Relaxed surfaces of SiC (Aem2)

Miller indices refer to the conventional cell with roughly a = 5.4 Å, b = 46.4 Å, c = 5.0 Å. A slab's termination, or an adsorbate's site, needn't be the most stable one. Unless it was free, the lattice is the bulk crystal's, which may come from another functional.

A (010) slab (30 C and 30 Si atoms), relaxed in r2SCAN:
60
Lattice="5.0475 0 0 0 5.3598 0 0 0 35.1314" pbc="T T F"
C 4.341 1.814 6.861
C 1.817 3.545 6.861
Si 2.609 1.96 7.031
Si 0.086 3.4 7.031
C 1.873 0.873 8.334
Si 5.031 0.889 8.304
Si 2.507 4.471 8.304
C 4.397 4.487 8.334
Si 2.528 1.792 9.893
C 4.426 1.781 9.886
Si 0.004 3.568 9.893
C 1.902 3.578 9.886
Si 0.001 0.894 11.421
C 1.9 0.889 11.422
Si 2.525 4.466 11.421
C 4.423 4.471 11.422
Si 2.528 1.788 12.959
C 4.425 1.789 12.96
Si 0.004 3.571 12.959
C 1.902 3.571 12.96
Si 0.003 0.893 14.495
C 1.901 0.89 14.493
Si 2.527 4.467 14.495
C 4.425 4.47 14.493
Si 2.527 1.787 16.03
C 4.425 1.79 16.03
Si 0.003 3.573 16.03
C 1.901 3.57 16.03
Si 0.003 0.893 17.566
C 1.901 0.89 17.566
Si 2.527 4.467 17.566
C 4.425 4.47 17.566
Si 2.527 1.787 19.101
C 4.425 1.79 19.101
Si 0.003 3.573 19.101
C 1.901 3.57 19.101
Si 0.003 0.893 20.637
C 1.901 0.89 20.638
Si 2.527 4.467 20.637
C 4.425 4.47 20.638
Si 2.528 1.788 22.173
C 4.425 1.789 22.171
Si 0.004 3.571 22.173
C 1.902 3.571 22.171
Si 0.001 0.894 23.71
C 1.9 0.889 23.709
Si 2.525 4.466 23.71
C 4.423 4.471 23.709
Si 2.528 1.792 25.238
C 4.426 1.781 25.245
Si 0.004 3.568 25.238
C 1.902 3.578 25.245
C 1.873 0.873 26.798
Si 5.031 0.889 26.828
Si 2.507 4.471 26.828
C 4.397 4.487 26.798
Si 2.609 1.96 28.1
Si 0.086 3.4 28.1
C 4.341 1.814 28.271
C 1.817 3.545 28.271

A (010) slab with H added as an adsorbate (30 C, 1 H and 30 Si atoms, net moment 1 μB), relaxed in r2SCAN with the first 48 atoms held:
61
Lattice="5.0475 0 0 0 5.3598 0 0 0 35.1314" pbc="T T F"
C 4.341 1.814 5.611
C 1.817 3.545 5.611
Si 2.609 1.96 5.781
Si 0.086 3.4 5.781
C 1.873 0.873 7.084
Si 5.031 0.889 7.054
Si 2.507 4.471 7.054
C 4.397 4.487 7.084
Si 2.528 1.792 8.643
C 4.426 1.781 8.636
Si 0.004 3.568 8.643
C 1.902 3.578 8.636
Si 0.001 0.894 10.171
C 1.9 0.889 10.172
Si 2.525 4.466 10.171
C 4.423 4.471 10.172
Si 2.528 1.788 11.709
C 4.425 1.789 11.71
Si 0.004 3.571 11.709
C 1.902 3.571 11.71
Si 0.003 0.893 13.245
C 1.901 0.89 13.243
Si 2.527 4.467 13.245
C 4.425 4.47 13.243
Si 2.527 1.787 14.78
C 4.425 1.79 14.78
Si 0.003 3.573 14.78
C 1.901 3.57 14.78
Si 0.003 0.893 16.316
C 1.901 0.89 16.316
Si 2.527 4.467 16.316
C 4.425 4.47 16.316
Si 2.527 1.787 17.851
C 4.425 1.79 17.851
Si 0.003 3.573 17.851
C 1.901 3.57 17.851
Si 0.003 0.893 19.387
C 1.901 0.89 19.388
Si 2.527 4.467 19.387
C 4.425 4.47 19.388
Si 2.528 1.788 20.923
C 4.425 1.789 20.921
Si 0.004 3.571 20.923
C 1.902 3.571 20.921
Si 0.001 0.894 22.46
C 1.9 0.889 22.459
Si 2.525 4.466 22.46
C 4.423 4.471 22.459
Si 2.536 1.795 23.98
C 4.428 1.788 23.988
C 1.898 3.575 24.006
Si 5.043 3.574 24.006
C 1.875 0.887 25.536
Si 2.535 4.486 25.531
C 4.416 4.49 25.538
Si 5.029 0.898 25.568
Si 2.646 1.927 26.84
C 4.373 1.849 26.981
Si 5.034 3.544 27.079
C 1.867 3.575 27.066
H 2.295 4.073 27.944

A (010) slab with H added as an adsorbate (30 C, 1 H and 30 Si atoms, net moment 1 μB), relaxed in r2SCAN with the first 48 atoms held:
61
Lattice="5.0475 0 0 0 5.3598 0 0 0 35.1314" pbc="T T F"
C 4.341 1.814 5.611
C 1.817 3.545 5.611
Si 2.609 1.96 5.781
Si 0.086 3.4 5.781
C 1.873 0.873 7.084
Si 5.031 0.889 7.054
Si 2.507 4.471 7.054
C 4.397 4.487 7.084
Si 2.528 1.792 8.643
C 4.426 1.781 8.636
Si 0.004 3.568 8.643
C 1.902 3.578 8.636
Si 0.001 0.894 10.171
C 1.9 0.889 10.172
Si 2.525 4.466 10.171
C 4.423 4.471 10.172
Si 2.528 1.788 11.709
C 4.425 1.789 11.71
Si 0.004 3.571 11.709
C 1.902 3.571 11.71
Si 0.003 0.893 13.245
C 1.901 0.89 13.243
Si 2.527 4.467 13.245
C 4.425 4.47 13.243
Si 2.527 1.787 14.78
C 4.425 1.79 14.78
Si 0.003 3.573 14.78
C 1.901 3.57 14.78
Si 0.003 0.893 16.316
C 1.901 0.89 16.316
Si 2.527 4.467 16.316
C 4.425 4.47 16.316
Si 2.527 1.787 17.851
C 4.425 1.79 17.851
Si 0.003 3.573 17.851
C 1.901 3.57 17.851
Si 0.003 0.893 19.387
C 1.901 0.89 19.388
Si 2.527 4.467 19.387
C 4.425 4.47 19.388
Si 2.528 1.788 20.923
C 4.425 1.789 20.921
Si 0.004 3.571 20.923
C 1.902 3.571 20.921
Si 0.001 0.894 22.46
C 1.9 0.889 22.459
Si 2.525 4.466 22.46
C 4.423 4.471 22.459
Si 2.516 1.784 24.011
C 4.419 1.788 23.998
Si 0.009 3.567 23.981
C 1.902 3.572 23.988
Si 0.013 0.874 25.533
C 1.887 0.871 25.546
C 4.393 4.485 25.53
Si 2.501 4.463 25.569
Si 0.118 3.456 26.849
C 4.325 1.856 26.938
C 1.843 3.507 26.976
Si 2.485 1.802 27.105
H 2.085 1.077 28.336
